Relaxed structures: amorphous Co54Fe32B14

A learned potential made each cell by melting and quenching, and DFT then relaxed it at 0 K.

A cell of the glass, with its volume free (14 B, 54 Co and 32 Fe atoms), relaxed in r2SCAN:
100
Lattice="10.1679 0 0 0 10.1679 0 0 0 10.1679" pbc="T T T"
B 1.836 1.304 0.05
Co 5.513 6.638 0.103
Fe 8.329 6.487 0.219
Fe 5.951 3.887 0.437
Co 0.677 7.389 0.365
B 4.353 8.614 0.41
Co 9.978 4.656 0.505
Fe 6.569 8.983 0.465
Fe 4.018 2.174 0.587
Co 8.45 0.452 0.802
Co 3.672 4.982 0.83
Fe 0.634 9.6 0.984
Fe 0.184 1.916 1.208
Co 2.054 3.313 1.184
Fe 8.123 2.765 1.469
Co 6.135 1.297 1.588
Co 1.706 5.907 1.693
Co 8.871 8.452 1.669
Co 2.733 8.349 1.776
Co 2.267 0.774 1.894
Fe 4.428 10.053 1.903
Co 7.839 4.929 2.089
Co 5.11 7.708 2.076
B 4.311 3.689 2.2
Co 5.461 5.427 2.32
Co 9.67 6.439 2.394
Fe 0.113 4.114 2.773
Fe 7.242 7.032 2.878
Co 6.94 9.377 2.944
Co 6.179 3.139 2.986
Co 9.88 0.09 3.112
B 9.483 2.098 3.075
Co 0.979 8.233 3.246
Co 3.726 2.122 3.274
Co 2.452 4.273 3.255
Fe 3.404 6.532 3.29
Co 7.679 1.303 3.439
Fe 1.325 1.979 3.706
B 8.927 8.18 3.701
Co 2.734 9.974 3.94
Co 4.688 8.742 4.025
Co 8.43 3.507 4.083
Fe 5.428 0.882 4.228
Co 1.144 6.054 4.201
Co 4.579 4.246 4.283
Co 6.698 5.14 4.326
Fe 9.044 5.741 4.635
B 8.992 9.499 4.846
B 2.78 3.241 4.966
Co 9.336 1.441 5.136
Co 5.018 6.649 5.095
Co 0.798 3.748 5.265
Fe 2.502 7.835 5.401
Fe 7.456 7.856 5.358
Co 0.924 9.84 5.446
Co 7.218 0.086 5.528
Co 6.657 2.746 5.456
Co 2.882 5.295 5.528
B 3.969 0.244 5.583
Fe 10.073 7.724 5.573
Co 2.325 1.478 5.883
Co 4.388 2.441 5.965
Co 5.178 8.823 6.228
Co 8.911 3.574 6.434
Co 7.426 5.268 6.42
Fe 5.046 4.677 6.619
Fe 0.764 5.672 6.832
Fe 9.278 9.659 7.007
Fe 0.363 2.058 7.126
Fe 5.477 0.848 7.165
Co 7.977 1.484 7.246
Co 3.106 9.52 7.175
Co 2.581 3.779 7.274
Co 5.972 6.906 7.276
B 1.312 0.126 7.443
Co 3.306 6.794 7.364
Fe 8.568 7.061 7.555
Fe 6.846 3.384 7.937
Fe 1.141 8.053 7.901
Fe 7.024 9.267 7.904
Co 2.707 1.48 8.398
Fe 9.184 4.764 8.373
Co 4.668 2.774 8.456
Fe 4.775 8.317 8.584
Co 4.344 5.229 8.774
Co 6.874 5.45 8.837
B 8.431 0.395 8.893
B 10.097 6.56 8.907
B 7.007 7.545 9.039
Co 0.284 0.538 9.089
Co 1.701 5.415 9.118
Fe 1.039 3.061 9.214
Co 8.901 2.493 9.306
B 3.073 3.729 9.354
Fe 9.016 8.605 9.406
Co 4.746 0.294 9.496
Fe 6.689 1.515 9.5
Fe 2.552 9.466 9.629
Co 3.081 7.121 9.928
B 8.004 4.269 10.099

A cell of the glass, with its volume free (14 B, 54 Co and 32 Fe atoms), relaxed in r2SCAN:
100
Lattice="10.1679 0 0 0 10.1679 0 0 0 10.1679" pbc="T T T"
Co 0.23 0.75 0.047
B 1.197 2.426 0.098
Co 9.249 2.802 0.107
B 7.557 1.366 0.275
Fe 3.103 3.186 0.261
Fe 4.777 7.461 0.44
Fe 2.652 0.543 0.531
Co 6.157 5.582 0.541
B 7.194 7.479 0.489
Fe 5.415 1.502 0.734
Fe 8.652 5.434 0.777
Co 0.688 6.684 0.86
Co 6.977 9.608 0.939
Fe 0.886 4.349 1.093
Co 3.395 5.551 1.085
Co 7.163 3.196 1.15
Co 2.355 8.078 1.506
Co 0.296 9.332 1.666
Co 4.538 9.521 1.791
Fe 8.578 1.052 2.119
Fe 0.936 1.943 2.15
Co 8.633 7.745 2.138
Fe 5.129 3.739 2.156
B 5.12 6.066 2.259
Co 6.315 7.633 2.266
Co 3.729 1.648 2.364
Co 9.111 3.572 2.419
Co 2.752 3.722 2.754
Co 7.06 5.296 2.894
Co 9.76 5.902 2.905
Co 6.107 0.959 2.981
Co 1.989 6.024 3.024
B 7.343 9.333 3.012
Fe 2.389 9.886 2.995
Co 3.891 7.65 3.171
B 9.058 9.201 3.434
B 5.551 8.934 3.518
Co 7.254 2.832 3.731
Fe 0.772 7.985 3.697
Co 0.307 0.374 3.836
Co 0.798 4.092 3.814
Co 4.196 5.276 3.823
Co 4.297 0.143 4.297
Fe 2.29 1.863 4.343
Co 4.588 2.78 4.355
Fe 8.19 0.687 4.544
Co 5.768 6.913 4.521
Co 8.196 7.114 4.452
Fe 8.651 4.688 4.592
Fe 9.706 2.467 4.727
Fe 6.164 4.542 5.111
Co 6.645 9.233 5.094
Co 2.718 6.945 5.178
Fe 2.524 4.463 5.32
Fe 0.371 6.231 5.366
Co 9.507 8.892 5.52
Co 1.919 9.763 5.516
Co 6.146 1.463 5.565
B 10.111 0.707 5.828
Fe 4.33 8.515 5.849
B 3.382 2.785 5.95
Co 7.806 3.115 6.327
Co 3.738 0.962 6.437
Co 4.534 5.78 6.398
Co 1.421 2.107 6.493
Co 0.164 4.157 6.474
Co 8.446 5.796 6.616
Fe 6.714 7.408 6.621
Fe 8.009 0.27 6.904
Co 5.208 3.069 6.906
Fe 1.309 7.901 6.93
B 3.28 7.194 7.252
Co 5.707 9.935 7.292
Co 2.053 5.582 7.36
Co 0.471 10.092 7.577
Fe 6.387 4.861 7.724
Fe 9.128 8.174 7.722
Fe 9.565 2.084 7.755
Fe 3.101 3.535 7.834
Fe 3.114 9.405 7.989
Co 4.984 7.64 8.165
Co 8.802 4.291 8.366
Co 2.004 1.412 8.641
Fe 4.467 1.531 8.642
Co 7.137 2.379 8.664
Fe 0.167 6.166 8.691
Co 0.954 3.724 8.776
Fe 4.173 5.497 8.848
Fe 7.682 6.428 8.886
Co 6.994 8.64 8.869
Co 8.598 0.167 9.163
B 6.567 0.497 9.2
Fe 2.564 7.155 9.231
Co 1.069 8.862 9.492
Co 5.256 3.633 9.644
B 7.283 4.287 9.625
B 2.074 5.172 9.571
Co 4.905 9.655 9.607
Co 9.099 8.078 10.094
B 3.224 8.834 10.108

A cell of the glass, with its volume free (14 B, 54 Co and 32 Fe atoms), relaxed in r2SCAN:
100
Lattice="10.1691 0 0 0 10.1691 0 0 0 10.1691" pbc="T T T"
Fe 9.423 4.848 0
B 7.731 6.3 0.007
Fe 1.874 7.375 0.014
B 0.183 1.369 0.1
Fe 8.538 2.354 0.055
Co 7.028 4.376 0.143
Fe 9.559 7.433 0.219
B 5.038 4.862 0.315
Fe 2.834 2.975 0.711
Fe 3.012 9.535 0.74
Fe 8.988 9.944 0.768
Fe 5.816 6.71 0.999
B 3.753 7.32 0.955
Co 5.134 3.08 1.094
B 7.716 7.673 1.115
Co 6.628 9.335 1.318
Co 0.391 3.245 1.353
Co 1.462 0.94 1.522
Fe 6.741 1.464 1.498
Co 3.545 5.414 1.614
Co 0.908 8.77 1.773
B 9.502 1.574 1.895
Co 0.757 6.105 1.875
Co 8.206 5.809 1.98
Co 4.079 1.114 2.107
Co 8.221 3.326 2.235
B 1.9 4.343 2.166
Co 4.558 8.664 2.177
Co 6.075 4.793 2.481
Co 8.981 8.347 2.56
Fe 2.521 7.47 2.817
Co 6.765 7.689 3.028
Fe 3.961 3.497 3.121
Co 1.896 2.485 3.263
Fe 0.216 0.246 3.439
Fe 7.957 0.69 3.426
Co 0.015 4.491 3.429
Fe 4.721 6.579 3.525
Co 2.542 9.855 3.522
Co 5.736 10.038 3.524
Co 6.029 2.381 3.593
Co 2.506 5.141 3.977
Co 9.159 6.435 3.981
B 4.002 8.576 4.098
Co 9.59 2.376 4.166
Co 7.491 4.026 4.348
Co 0.572 8.179 4.262
Co 3.962 1.409 4.534
Co 5.127 4.752 4.786
Fe 8.006 8.803 4.756
Fe 7.091 6.295 4.872
Fe 1.672 1.474 5.329
B 1.364 9.672 5.277
Co 1.03 3.789 5.403
Co 0.915 6.184 5.41
Co 5.566 8.377 5.358
Fe 3.265 6.965 5.521
Fe 5.867 0.591 5.668
Fe 3.27 3.333 5.695
Co 9.6 0.094 5.774
Fe 7.918 2.042 5.801
Fe 9.03 4.683 5.929
B 5.393 6.434 6.005
Fe 3.409 9.531 5.982
Co 5.528 2.898 6.072
Co 9.205 7.355 6.22
B 2.281 5.057 6.429
Co 10 2.421 6.772
Co 6.751 4.744 6.76
Co 1.196 8.287 6.76
Co 6.99 7.483 7.045
Fe 4.273 5.125 7.07
Fe 7.625 9.749 7.051
Co 3.813 1.481 7.302
B 1.864 2.361 7.272
Co 1.276 0.339 7.36
Co 4.534 7.531 7.526
Co 0.46 4.885 7.667
Fe 6.519 1.802 7.819
Fe 2.223 6.552 7.844
Co 5.375 9.669 7.758
Co 8.351 3.51 8.118
Co 2.705 3.86 8.248
Co 9.412 8.585 8.214
Fe 8.544 6.049 8.258
Fe 9.222 0.88 8.409
Co 3.068 9.294 8.436
Fe 4.988 3.519 8.767
Fe 6.085 5.923 8.759
B 0.404 6.505 8.883
Co 0.557 2.931 9.003
Co 2.301 1.366 9.274
Co 7.28 8.16 9.306
Co 3.864 6.077 9.446
Co 7.004 0.324 9.492
Co 0.884 9.575 9.601
Fe 4.667 1.036 9.736
B 6.475 2.416 9.81
Co 4.883 8.449 9.77
Co 1.637 4.961 10.056

A cell of the glass, with its volume free (14 B, 54 Co and 32 Fe atoms), relaxed in r2SCAN:
100
Lattice="10.1708 0 0 0 10.1708 0 0 0 10.1708" pbc="T T T"
Co 2.433 7.401 0.052
Co 9.935 7.683 0.145
Co 5.898 5.19 0.455
Fe 7.29 7.994 0.528
Fe 4.855 0.386 0.574
Co 1.286 3.121 0.788
Fe 3.238 4.989 0.866
Co 0.23 0.877 1.039
B 9.373 2.588 1.173
Co 7.417 3.492 1.242
B 3.56 8.856 1.287
Co 7.03 0.7 1.44
Fe 1.289 8.968 1.445
Co 4.598 6.895 1.499
Fe 5.011 2.695 1.572
B 9.027 6.752 1.592
Fe 2.688 1.027 1.818
Fe 9.454 4.564 1.976
B 1.446 4.684 2.018
Co 0.896 6.573 1.991
B 2.684 7.517 2.139
Fe 7.159 6.257 2.222
Fe 5.829 8.827 2.246
Fe 8.883 8.923 2.337
Fe 2.975 3.389 2.715
Co 0.759 2.615 2.901
Fe 5.36 4.699 2.915
Co 8.937 1.405 2.986
Co 4.884 0.737 3.111
B 7.519 4.39 3.114
Co 0.834 0.145 3.247
Fe 6.785 2.349 3.293
Co 3.041 5.935 3.367
Co 3.199 9.041 3.395
Co 9.236 6.424 3.597
Co 5.28 6.939 3.794
Co 7.234 0.082 3.889
Co 1.008 4.826 3.98
Fe 1.139 7.641 4.035
Co 7.461 8.016 4.115
Co 2.723 1.226 4.326
Co 4.571 2.823 4.257
Co 9.006 3.713 4.294
Fe 5.334 9.063 4.74
Fe 7.367 5.637 4.864
B 1.718 9.614 4.877
Fe 0.426 1.898 5.078
Fe 9.613 9.855 5.09
Fe 2.562 3.525 5.293
Fe 6.538 3.482 5.321
Co 4.562 5.148 5.263
Fe 3.544 7.485 5.432
Co 8.157 1.638 5.463
Fe 5.526 1.089 5.586
Co 9.943 5.838 5.722
B 0.39 3.92 5.797
Fe 8.828 7.737 5.918
Co 3.399 9.799 5.985
B 3.387 1.684 6.224
Co 2.098 5.773 6.174
Fe 6.276 7.25 6.19
Co 1.241 8.272 6.281
Co 7.351 9.623 6.35
Co 8.446 3.956 6.617
Co 1.407 0.525 6.85
Co 4.803 2.96 6.899
B 3.698 4.654 7.032
Co 6.127 4.979 7.066
B 9.837 9.099 7.121
Co 0.125 2.534 7.303
Co 5.232 8.982 7.303
Co 6.826 1.818 7.478
Co 8.198 6.038 7.482
Co 4.325 6.574 7.496
Co 2.543 3.031 7.663
Co 0.353 4.782 7.72
Co 8.997 0.58 7.791
Fe 2.858 8.349 7.995
Fe 4.08 0.814 8.15
B 8.53 2.63 8.114
Fe 0.362 7.024 8.112
Co 8.332 8.252 8.341
Co 2.46 5.52 8.541
Co 7.165 4.038 8.847
Fe 6.268 6.786 8.833
Co 0.703 9.304 8.843
Co 4.572 4.416 8.895
Fe 6.634 9.988 8.951
Fe 1.164 1.484 9.112
B 1.341 3.678 9.091
Co 5.754 2.267 9.553
Co 9.49 3.578 9.605
B 4.174 6.358 9.615
Co 4.671 8.421 9.667
Co 8.097 1.714 9.829
Fe 3.347 2.585 9.949
Fe 8.491 5.767 9.881
Co 2.697 10.01 9.883
Co 0.827 5.406 10.167
Co 8.896 9.781 10.159
